Relaxed structures: Fm-3m NbN(100) on F-43m GaN(100)

2 cells of NbN(100) on 2 of GaN(100), with [010] along [001]; the film is strained by +2.1% and +2.1% in the plane and −0.5% along its normal. The learned potential PET-MAD placed the film on the substrate, for up to three pairs of terminations. DFT then relaxed up to 6 Å on each side of the interface, with the rest of the substrate held and the rest of the film rigid, and the same atoms of each slab alone.

The strained slab of Fm-3m NbN(100) alone (12 N and 12 Nb atoms), relaxed in r2SCAN+rVV10:
24
Lattice="3.1795 3.1795 0 -3.1795 3.1795 0 0 0 25.6" pbc="T T F"
N 0.157 1.582 7.235
N 0.129 4.79 7.231
Nb -1.383 3.159 7.519
Nb 1.709 3.251 7.52
Nb -0.036 1.587 9.512
N 1.749 3.003 9.543
N -1.613 3.211 9.541
Nb 0.151 4.606 9.512
N 0.272 1.582 11.676
Nb -1.309 3.163 11.699
Nb 1.716 3.329 11.698
N 0.125 4.899 11.677
Nb 0.027 1.48 13.838
N -1.562 3.07 13.838
N 1.617 3.07 13.838
Nb 0.027 4.66 13.838
N 0.033 1.489 15.991
N 0.033 4.668 15.991
Nb -1.558 3.076 16.151
Nb 1.622 3.076 16.151
Nb 0.032 1.486 18.069
Nb 0.032 4.665 18.069
N -1.554 3.078 18.335
N 1.626 3.078 18.335

The interface (18 Ga, 30 N and 12 Nb atoms), relaxed in r2SCAN+rVV10:
60
Lattice="3.1795 3.1795 0 -3.1795 3.1795 0 0 0 46.08" pbc="T T F"
Ga -1.588 4.769 7.139
N -0.079 1.592 7.7
N 0.078 4.771 7.707
Ga -0.001 0.003 8.833
Ga 0.001 3.18 8.833
N -1.589 3.177 9.961
N 1.59 3.185 9.962
Ga -1.589 1.591 11.084
Ga 1.59 1.591 11.082
N 0 1.59 12.202
N 0 4.769 12.202
Ga 0 0 13.326
Ga 0 3.179 13.326
N -1.59 3.18 14.45
N 1.59 3.18 14.45
Ga -1.59 1.59 15.575
Ga 1.59 1.59 15.575
N 0 1.59 16.699
N 0 4.769 16.699
Ga 0 0 17.823
Ga 0 3.179 17.823
N -1.59 3.18 18.947
N 1.59 3.18 18.947
Ga -1.59 1.59 20.071
Ga 1.59 1.59 20.071
N 0 1.583 21.191
N 0 4.777 21.191
Ga 0.001 0.001 22.323
Ga 0 3.18 22.299
N -1.574 3.18 23.432
N 1.575 3.18 23.431
Ga -1.589 1.59 24.559
Ga 1.59 1.591 24.56
N -0.002 1.48 25.686
N 0.002 4.88 25.686
Ga 0 3.18 26.318
N -1.426 3.187 27.888
N 1.429 3.175 27.887
Nb -0.002 1.294 28.047
Nb 0.003 5.068 28.044
N -0.152 1.606 30.143
Nb 1.578 3.025 30.102
Nb -1.571 3.343 30.103
N 0.16 4.758 30.139
Nb -0.015 1.389 32.275
N -1.431 3.192 32.294
N 1.422 3.165 32.292
Nb 0.006 4.966 32.271
N 0.007 1.594 34.449
Nb -1.582 3.184 34.449
Nb 1.597 3.184 34.449
N 0.007 4.773 34.449
N -1.577 3.192 36.602
N 1.603 3.192 36.602
Nb 0.012 1.6 36.762
Nb 0.012 4.78 36.762
Nb -1.578 3.189 38.68
Nb 1.602 3.189 38.68
N 0.016 1.601 38.946
N 0.016 4.781 38.946
